Relaxed surfaces of CaMo2SiP2O12 (C2/c)

Miller indices refer to the conventional cell with roughly a = 15.0 Å, b = 8.7 Å, c = 8.9 Å, beta = 123.9°. A slab's termination, or an adsorbate's site, needn't be the most stable one. Unless it was free, the lattice is the bulk crystal's, which may come from another functional.

A (100) slab (4 Ca, 8 Mo, 48 O, 8 P and 4 Si atoms, net moment 16 μB), relaxed in r2SCAN+rVV10:
72
Lattice="8.6801 0 0 0 8.8824 0 0 0 27.5637" pbc="T T F"
O 5.748 4.735 7.509
O 2.474 0.866 7.773
Ca 5.857 2.762 8.495
O 4.89 0.686 8.649
P 5.255 5.45 8.737
O 3.728 5.377 8.824
O 5.67 6.92 8.79
P 3.375 1.102 8.901
O 3.587 2.623 9.272
Mo 6.5 8.543 9.439
O 7.395 1.461 9.52
Mo 2.241 4.241 9.507
O 1.131 5.764 9.505
O 0.767 3.056 9.873
O 5.887 4.667 9.948
O 8.112 7.692 9.863
O 2.944 0.326 10.195
Si 0.384 6.637 10.648
Si 8.374 2.138 10.652
O 5.694 8.788 11.23
O 3.023 4.475 11.31
O 0.418 1.008 11.54
O 8.17 5.614 11.535
O 7.384 2.941 11.667
O 1.386 7.321 11.708
Mo 2.146 0.304 11.937
Mo 6.556 4.733 11.907
O 2.96 2.136 12.398
O 5.645 6.486 12.371
P 3.424 3.565 12.484
P 5.291 7.961 12.464
O 4.966 3.573 12.623
O 3.779 8.055 12.69
O 6.004 8.68 13.631
O 2.823 4.3 13.696
Ca 6.564 2.155 13.803
Ca 2.224 6.573 13.761
O 1.664 0.047 13.932
O 7.163 4.428 13.868
O 8.119 0.672 14.874
O 0.626 5.155 14.941
P 0.951 0.766 15.099
P 7.764 5.163 15.079
O 1.305 2.242 15.193
O 7.3 6.592 15.166
Mo 6.486 8.423 15.627
Mo 2.216 3.994 15.657
O 5.726 1.406 15.856
O 3.044 5.786 15.897
O 3.83 3.114 16.029
O 4.758 7.72 16.024
O 7.363 4.252 16.253
O 1.353 8.822 16.334
Si 4.724 2.09 16.916
Si 4.034 6.59 16.911
O 7.284 8.402 17.369
O 1.546 4.061 17.616
O 3.772 1.035 17.701
O 5.107 5.671 17.69
O 3.055 7.267 18.044
Mo 2.16 0.184 18.125
O 5.471 2.963 18.059
Mo 6.581 4.487 18.057
O 7.927 6.105 18.292
O 8.068 3.35 18.739
P 7.715 7.626 18.663
O 1.33 1.807 18.774
P 0.915 3.278 18.827
O 0.55 8.042 18.915
Ca 1.517 5.966 19.069
O 6.814 7.862 19.791
O 1.408 3.993 20.055

A (100) slab (4 Ca, 8 Mo, 48 O, 8 P and 4 Si atoms, net moment 16 μB), relaxed in r2SCAN+rVV10 with the first 28 atoms held:
72
Lattice="8.6801 0 0 0 8.8824 0 0 0 27.3411" pbc="T T F"
O 3.815 1.372 11.541
O 4.866 5.813 11.541
O 5.658 3.144 11.724
O 3.022 7.585 11.724
Mo 2.199 0.489 12.017
Mo 6.481 4.93 12.017
P 0.912 3.616 12.45
P 7.768 8.057 12.45
O 1.237 2.128 12.626
O 8.064 3.727 12.637
O 7.443 6.569 12.626
O 0.616 8.168 12.637
O 7.102 0.014 13.559
O 1.578 4.455 13.559
Ca 6.51 2.298 13.782
Ca 2.17 6.739 13.782
O 2.762 0.141 14.004
O 5.918 4.582 14.004
O 4.956 0.869 14.927
O 3.103 2.468 14.938
O 3.724 5.311 14.927
O 5.577 6.909 14.938
P 3.428 0.98 15.114
P 5.252 5.422 15.114
Mo 2.141 4.107 15.547
Mo 6.54 8.548 15.547
O 7.362 1.452 15.839
O 1.318 5.893 15.839
O 1.708 0.533 7.604
O 6.972 4.974 7.604
O 8.096 0.905 8.53
O 0.584 5.346 8.53
Ca 7.162 2.966 8.637
Ca 1.519 7.408 8.637
P 0.943 1.174 8.731
P 7.737 5.615 8.731
O 0.955 2.7 8.816
O 7.726 7.142 8.816
Mo 2.186 4.264 9.373
Mo 6.494 8.706 9.373
O 5.645 1.627 9.568
O 3.035 6.068 9.568
O 3.864 3.389 9.73
O 4.816 7.83 9.73
O 1.408 0.473 10.038
O 7.272 4.914 10.038
Si 4.695 2.38 10.658
Si 3.985 6.821 10.658
O 1.295 4.274 11.138
O 7.385 8.715 11.138
O 0.502 3.227 15.875
O 8.178 7.668 15.875
O 3.021 0.312 16.411
O 5.659 4.753 16.411
Si 8.343 2.246 16.881
Si 0.337 6.687 16.881
O 2.917 3.96 17.234
O 5.763 8.401 17.234
O 0.662 1.315 17.72
O 8.018 5.756 17.72
O 7.425 3.155 17.88
O 1.255 7.596 17.88
Mo 2.246 0.292 18.178
Mo 6.434 4.733 18.178
O 3.121 1.944 18.698
P 3.315 3.503 18.721
O 5.56 6.386 18.698
P 5.366 7.944 18.721
O 4.846 3.73 18.796
O 3.834 8.171 18.796
O 2.484 4.201 19.696
O 6.196 8.643 19.696

A (111) slab (6 Ca, 12 Mo, 72 O, 12 P and 6 Si atoms, net moment 24 μB), relaxed in r2SCAN+rVV10:
108
Lattice="8.7491 0 0 -0.0459 12.4193 0 0 0 28.2309" pbc="T T F"
O 8.028 2.695 7.72
O 8.127 0.024 7.823
O 0.575 8.784 7.921
O 2.525 7.105 8.028
O 0.155 6.317 8.145
Mo 0.112 4.318 8.219
Mo 8.533 10.632 8.185
O 5.791 1.18 8.3
O 6.777 9.929 8.325
Si 7.341 1.348 8.435
O 1.878 3.792 8.447
P 1.15 7.47 8.507
O 5.257 8.078 9.116
O 2.913 1.708 9.473
O 0.987 11.122 9.483
O 7.561 4.603 9.612
P 6.111 9.204 9.58
Ca 4.487 0.173 9.681
Ca 3.856 6.513 9.744
P 2.414 3.066 9.804
O 7.726 1.442 10.045
O 1.269 7.628 10.06
O 3.484 4.067 10.291
O 5.333 10.346 10.272
O 7.266 8.709 10.46
O 1.202 3.085 10.72
P 7.313 4.933 11.099
O 5.825 5.283 11.139
Si 1.266 11.206 11.108
O 2.878 11.223 11.141
O 8.158 6.094 11.633
Mo 0.022 8.104 11.61
Mo 8.538 1.924 11.658
O 0.661 0.085 11.806
O 0.621 9.918 11.856
O 5.037 0.052 11.999
O 7.652 3.717 11.974
O 3.459 6.108 12.022
O 5.146 2.501 12.059
O 3.706 8.679 12.078
Mo 4.322 4.332 12.205
Mo 4.388 10.484 12.153
P 5.544 1.238 12.844
O 7.083 1.096 12.909
O 1.392 7.447 12.871
Si 3.022 7.425 12.856
O 6.14 10.059 12.995
O 2.718 3.518 13.129
O 7.565 8.039 13.366
O 0.728 2.05 13.508
O 5.166 4.816 13.824
O 3.589 10.935 13.972
Ca 8.68 6.083 14.115
P 6.831 9.202 14.063
Ca 8.657 12.292 14.115
P 1.78 2.963 14.168
O 5.023 1.23 14.259
O 3.446 7.349 14.407
O 7.884 10.115 14.723
O 1.047 4.126 14.865
O 5.894 8.648 15.102
O 2.472 2.107 15.236
O 1.529 11.07 15.321
Si 5.59 4.74 15.375
O 7.22 4.719 15.359
P 3.068 10.927 15.387
Mo 4.29 7.834 16.026
Mo 4.224 1.681 16.078
O 4.906 3.486 16.153
O 5.152 6.058 16.209
O 3.466 9.664 16.172
O 3.575 12.113 16.232
O 0.96 8.448 16.257
O 7.991 2.247 16.375
O 7.951 12.08 16.425
Mo 8.589 4.061 16.621
O 0.454 6.072 16.598
Mo 0.074 10.241 16.573
O 5.734 0.942 17.09
Si 7.346 0.959 17.123
O 2.787 6.883 17.092
P 1.299 7.232 17.132
O 7.409 9.08 17.511
O 1.345 3.456 17.771
O 5.128 8.098 17.94
O 3.279 1.819 17.959
O 7.343 4.538 18.171
O 0.885 10.723 18.186
P 6.198 9.1 18.427
Ca 4.755 5.653 18.487
Ca 4.125 11.992 18.55
O 1.051 7.563 18.619
O 7.624 1.043 18.748
P 2.501 2.962 18.651
O 5.699 10.457 18.758
O 3.354 4.087 19.115
P 7.462 4.696 19.724
O 6.734 8.373 19.784
Si 1.271 10.818 19.796
O 1.835 2.236 19.906
O 2.821 10.985 19.931
Mo 0.079 1.533 20.045
Mo 8.5 7.847 20.012
O 8.457 5.848 20.086
O 6.087 5.061 20.203
O 8.037 3.382 20.31
O 0.485 12.141 20.408
O 0.583 9.47 20.511

A (10-1) slab (6 Ca, 12 Mo, 72 O, 12 P and 6 Si atoms, net moment 24 μB), relaxed in r2SCAN+rVV10:
108
Lattice="8.6801 0 0 0 12.5476 0 0 0 28.2018" pbc="T T F"
O 2.748 0.63 7.872
O 1.592 6.904 7.872
O 4.789 2.191 8.013
O 8.231 8.465 8.013
O 2.479 3.117 8.136
O 1.861 9.391 8.136
Mo 2.344 5.097 8.255
O 4.081 5.555 8.339
Mo 1.996 11.37 8.255
O 0.259 11.829 8.339
P 3.404 1.906 8.493
P 0.936 8.18 8.493
O 7.601 1.465 9.215
O 5.419 7.739 9.215
Ca 6.167 2.963 9.645
O 1.024 4.825 9.605
Ca 6.853 9.237 9.645
O 3.316 11.098 9.605
Si 8.271 0.145 9.678
Si 4.749 6.419 9.678
O 3.466 1.696 10.036
O 0.875 7.97 10.036
O 5.665 5.257 10.361
O 7.355 11.53 10.361
O 0.953 0.369 10.562
O 3.387 6.642 10.562
P 0.837 4.486 11.118
P 3.504 10.76 11.118
O 8.02 4.188 11.205
O 5 10.462 11.205
Mo 2.275 1.254 11.592
O 1.651 3.277 11.575
Mo 2.065 7.528 11.592
O 2.689 9.551 11.575
O 5.78 3.06 11.961
O 1.271 5.659 11.989
O 7.24 9.334 11.961
O 3.069 11.932 11.989
O 5.738 0.62 12.199
Mo 6.432 5.023 12.196
O 7.282 6.893 12.199
Mo 6.589 11.296 12.196
P 5.268 1.907 12.841
O 3.722 2.04 12.849
P 7.753 8.181 12.841
O 0.618 8.314 12.849
O 4.841 5.587 13.05
O 8.179 11.86 13.05
O 1.275 1.264 13.319
O 3.065 7.538 13.319
O 7.316 4.518 13.912
O 5.704 10.792 13.912
Si 0.38 0.164 14.101
Ca 2.17 3.301 14.101
Si 3.96 6.438 14.101
Ca 2.17 9.575 14.101
O 5.704 2.085 14.29
O 7.316 8.358 14.29
O 3.065 5.338 14.883
O 1.275 11.612 14.883
O 8.179 1.016 15.152
O 4.841 7.29 15.152
O 0.618 4.562 15.353
P 7.753 4.695 15.361
O 3.722 10.836 15.353
P 5.268 10.969 15.361
Mo 6.589 1.58 16.005
O 7.282 5.983 16.003
Mo 6.432 7.854 16.005
O 5.738 12.257 16.003
O 3.069 0.944 16.213
O 7.24 3.542 16.241
O 1.271 7.218 16.213
O 5.78 9.816 16.241
O 2.689 3.325 16.627
Mo 2.065 5.348 16.61
O 1.651 9.599 16.627
Mo 2.275 11.622 16.61
O 5 2.414 16.997
O 8.02 8.688 16.997
P 3.504 2.116 17.084
P 0.837 8.39 17.084
O 3.387 6.234 17.64
O 0.953 12.508 17.64
O 7.355 1.346 17.84
O 5.665 7.62 17.84
O 0.875 4.906 18.166
O 3.466 11.18 18.166
Si 8.271 0.184 18.524
Si 4.749 6.458 18.524
O 3.316 1.778 18.596
Ca 6.853 3.639 18.557
O 1.024 8.052 18.596
Ca 6.167 9.913 18.557
O 5.419 5.138 18.986
O 7.601 11.411 18.986
P 0.936 4.696 19.709
P 3.404 10.97 19.709
O 0.259 1.047 19.863
Mo 1.996 1.506 19.947
O 4.081 7.321 19.863
Mo 2.344 7.78 19.947
O 1.861 3.486 20.066
O 2.479 9.759 20.066
O 8.231 4.412 20.188
O 4.789 10.685 20.188
O 1.592 5.973 20.33
O 2.748 12.246 20.33

A (11-1) slab (4 Ca, 8 Mo, 48 O, 8 P and 4 Si atoms, net moment 16 μB), relaxed in r2SCAN+rVV10 with the first 26 atoms held:
72
Lattice="8.7491 0 0 0.0914 8.9044 0 0 0 27.4343" pbc="T T F"
O 7.903 3.675 11.627
O 5.451 8.161 11.694
Mo 0.085 1.836 11.929
Mo 4.476 6.317 11.887
P 3.155 3.133 12.411
Si 1.367 7.56 12.437
O 0.977 0.248 12.476
O 1.618 3.125 12.54
O 3.591 4.579 12.458
O 2.983 7.449 12.552
O 3.725 2.308 13.584
Ca 4.375 0 13.717
Ca 0.046 4.452 13.717
O 0.683 6.747 13.663
O 8.157 2.158 13.771
O 5.116 6.596 13.85
O 5.858 1.455 14.882
O 7.223 5.779 14.894
Si 7.473 1.344 14.998
O 5.249 4.326 14.977
P 5.685 5.771 15.023
O 7.863 8.656 14.959
Mo 4.364 2.587 15.547
Mo 8.755 7.069 15.505
O 3.39 0.744 15.74
O 0.938 5.23 15.807
O 4.23 6.019 7.543
O 0.879 1.912 7.557
Ca 0.808 3.855 8.567
O 1.656 5.953 8.636
P 1.357 1.122 8.741
Si 3.325 5.608 8.706
O 0.917 8.597 8.742
O 2.893 1.11 8.823
O 3.153 3.956 9.016
Mo 4.308 2.395 9.397
Mo 0.162 6.937 9.42
O 5.477 0.763 9.633
O 7.882 5.068 9.582
O 5.981 3.492 9.916
O 7.188 7.812 9.881
O 0.814 1.893 10.018
O 3.784 6.221 10.199
P 6.95 4.41 10.642
P 6.365 8.859 10.648
O 3.613 2.298 11.216
O 0.774 6.72 11.171
O 7.146 0.874 11.493
O 6.25 5.459 11.495
O 2.659 3.502 15.919
O 1.749 7.952 15.989
O 8.106 2.234 16.206
O 5.227 6.595 16.241
P 2.471 0.04 16.785
P 1.891 4.515 16.792
O 8.005 7.114 17.3
O 5.036 2.577 17.398
O 2.844 5.512 17.458
O 1.617 1.02 17.597
O 3.502 8.22 17.792
O 1.129 3.768 17.875
Mo 8.657 2.136 17.955
Mo 4.539 6.359 18.06
O 7.299 0.505 18.201
P 7.583 7.891 18.578
O 7.313 3.238 18.68
Si 5.677 3.278 18.79
O 5.198 4.841 18.836
O 6.027 7.484 18.784
Ca 4.93 0.628 18.916
O 8.403 7.639 19.76
O 5.129 2.432 19.99
